Relaxed structures from a DFT study of a vacancy of S in free-standing monolayer 1T-ZrS2

They can include metastable forms and reference structures, such as a clean host or a free molecule. Learned potentials proposed many of the starting structures, and made any amorphous part.

A slab (S71Zr36, charge +1, net moment 1 μB), relaxed in rev-vdW-DF2:
107
Lattice="21.9866 0 0 -10.9933 19.041 0 0 0 19" pbc="T T F"
S 3.865 4.346 7.887
S 18.124 4.346 7.877
S 10.995 16.694 7.886
S 1.791 1.081 7.968
S 5.533 1.083 8.04
S 16.454 1.082 8.032
S 20.199 1.08 7.961
S 0.003 4.182 7.961
S -1.871 7.424 8.032
S 1.876 7.423 8.036
S -7.332 16.881 8.04
S 7.334 16.879 8.035
S 9.173 1.083 8.102
S 12.812 1.082 8.099
S 7.369 4.263 8.127
S 10.992 4.26 8.14
S 14.617 4.264 8.12
S 5.546 7.422 8.126
S 16.441 7.424 8.12
S -3.692 10.577 8.099
S 0.002 10.586 8.054
S 3.695 10.576 8.101
S 7.355 10.563 8.142
S 14.632 10.564 8.14
S -5.512 13.728 8.102
S 1.836 13.749 8.084
S 5.514 13.727 8.101
S 9.17 13.7 8.126
S 12.818 13.701 8.126
S -1.835 13.75 8.085
S -3.657 16.921 8.058
S 0 16.928 8.085
S 3.658 16.92 8.054
S 9.177 7.414 8.188
S 12.809 7.414 8.186
S 10.993 10.56 8.188
Zr 2.106 3.331 9.108
Zr 19.882 3.33 9.101
Zr 10.994 18.725 9.109
Zr 0 6.353 9.402
Zr -7.323 19.036 9.411
Zr 7.324 19.036 9.402
Zr 16.384 3.164 9.55
Zr -1.823 9.536 9.5
Zr 1.824 9.536 9.501
Zr -3.656 12.698 9.543
Zr 0.001 12.701 9.537
Zr 3.657 12.698 9.543
Zr -5.477 15.866 9.505
Zr -1.824 15.863 9.539
Zr 1.826 15.863 9.537
Zr 5.479 15.866 9.502
Zr -3.654 19.025 9.505
Zr 0.001 19.032 9.543
Zr 3.655 19.024 9.499
Zr 5.604 3.164 9.561
Zr 9.192 3.177 9.59
Zr 12.796 3.176 9.586
Zr -3.712 6.442 9.551
Zr 3.711 6.443 9.56
Zr 7.351 6.359 9.634
Zr 14.636 6.359 9.628
Zr 5.516 9.545 9.59
Zr 16.473 9.544 9.586
Zr 7.317 12.665 9.59
Zr 10.994 12.667 9.634
Zr 14.671 12.665 9.59
Zr -9.101 15.777 9.561
Zr 9.102 15.778 9.558
Zr 10.994 6.357 9.656
Zr 9.17 9.514 9.658
Zr 12.818 9.515 9.656
S 3.556 2.17 10.808
S 18.431 2.169 10.799
S -1.824 5.167 10.8
S 1.823 5.168 10.804
S -9.262 18.051 10.808
S 9.26 18.051 10.805
S 0 8.399 10.924
S -5.55 18.014 10.93
S 5.552 18.015 10.924
S 7.316 2.089 11.025
S 10.996 2.09 11.036
S 14.674 2.09 11.018
S 5.471 5.274 11.009
S 16.518 5.273 11
S -3.634 8.461 11.018
S 3.634 8.464 11.023
S -5.474 11.647 11.036
S -1.823 11.62 10.983
S 1.825 11.621 10.984
S 5.475 11.649 11.037
S -7.312 14.834 11.025
S -3.672 14.822 10.985
S 0.001 14.809 10.999
S 3.674 14.824 10.984
S 7.313 14.835 11.023
S 10.993 14.839 11.009
S -1.847 17.983 10.986
S 1.851 17.983 10.983
S 9.156 5.267 11.08
S 12.835 5.266 11.077
S 7.307 8.468 11.081
S 10.995 8.462 11.123
S 14.682 8.466 11.077
S 9.146 11.653 11.081
S 12.842 11.652 11.08

A slab (S71Zr36), relaxed in rev-vdW-DF2:
107
Lattice="21.9866 0 0 -10.9933 19.041 0 0 0 19" pbc="T T F"
S 3.857 4.343 7.881
S 18.127 4.342 7.883
S 10.991 16.701 7.885
S 1.787 1.08 7.984
S 5.532 1.074 8.047
S 16.452 1.074 8.048
S 20.195 1.081 7.986
S -0.003 4.181 7.983
S -1.869 7.427 8.047
S 1.864 7.427 8.046
S -7.328 16.883 8.048
S 7.324 16.883 8.049
S 9.173 1.076 8.112
S 12.81 1.075 8.113
S 7.371 4.261 8.121
S 10.992 4.253 8.13
S 14.613 4.261 8.122
S 5.543 7.427 8.121
S 16.44 7.426 8.122
S -3.69 10.58 8.112
S -0.002 10.587 8.068
S 3.686 10.58 8.112
S 7.347 10.566 8.13
S 14.636 10.566 8.13
S -5.508 13.729 8.113
S -1.836 13.75 8.103
S 1.833 13.75 8.104
S 5.505 13.73 8.113
S 9.165 13.699 8.123
S 12.819 13.698 8.123
S -3.658 16.919 8.068
S -0.002 16.927 8.104
S 3.655 16.92 8.069
S 9.174 7.412 8.176
S 12.809 7.412 8.176
S 10.992 10.561 8.176
Zr 2.107 3.333 9.123
Zr 19.876 3.332 9.127
Zr 10.993 18.721 9.129
Zr -0.002 6.353 9.427
Zr -7.324 19.036 9.429
Zr 7.323 19.036 9.43
Zr -1.828 9.536 9.519
Zr 1.824 9.536 9.519
Zr -5.481 15.864 9.52
Zr 5.479 15.864 9.521
Zr -3.654 19.026 9.519
Zr 3.652 19.026 9.521
Zr 5.607 3.165 9.555
Zr 9.192 3.178 9.593
Zr 12.793 3.178 9.593
Zr 16.377 3.164 9.555
Zr -3.717 6.445 9.558
Zr 3.713 6.447 9.555
Zr 7.35 6.359 9.622
Zr 10.992 6.357 9.645
Zr 14.633 6.359 9.624
Zr 5.516 9.545 9.593
Zr 9.168 9.514 9.645
Zr 12.815 9.514 9.645
Zr 16.467 9.544 9.593
Zr -3.66 12.697 9.561
Zr -0.002 12.701 9.557
Zr 3.656 12.697 9.561
Zr 7.317 12.664 9.593
Zr 10.992 12.666 9.624
Zr 14.667 12.662 9.594
Zr -9.101 15.773 9.557
Zr 9.099 15.774 9.558
Zr -1.826 15.862 9.557
Zr 1.825 15.863 9.558
Zr -0.001 19.032 9.56
S 3.561 2.17 10.816
S 18.421 2.169 10.82
S -1.83 5.174 10.819
S 1.827 5.173 10.816
S -9.259 18.043 10.821
S 9.257 18.042 10.821
S -0.001 8.399 10.944
S -5.552 18.014 10.945
S 5.549 18.013 10.947
S 7.311 2.095 11.037
S 10.992 2.093 11.045
S 14.671 2.096 11.039
S 5.475 5.277 11.004
S 16.507 5.277 11.006
S -3.641 8.458 11.039
S 3.638 8.458 11.037
S -5.479 11.646 11.045
S -1.828 11.62 11.003
S 1.824 11.62 11.003
S 5.476 11.646 11.045
S -7.321 14.832 11.039
S -3.676 14.822 11.003
S -0.002 14.809 11.025
S 3.673 14.822 11.004
S 7.318 14.831 11.04
S 10.992 14.831 11.007
S -1.851 17.985 11.003
S 1.847 17.985 11.004
S 9.153 5.272 11.075
S 12.829 5.272 11.076
S 7.31 8.465 11.075
S 10.992 8.461 11.119
S 14.673 8.465 11.076
S 9.148 11.648 11.076
S 12.835 11.648 11.076
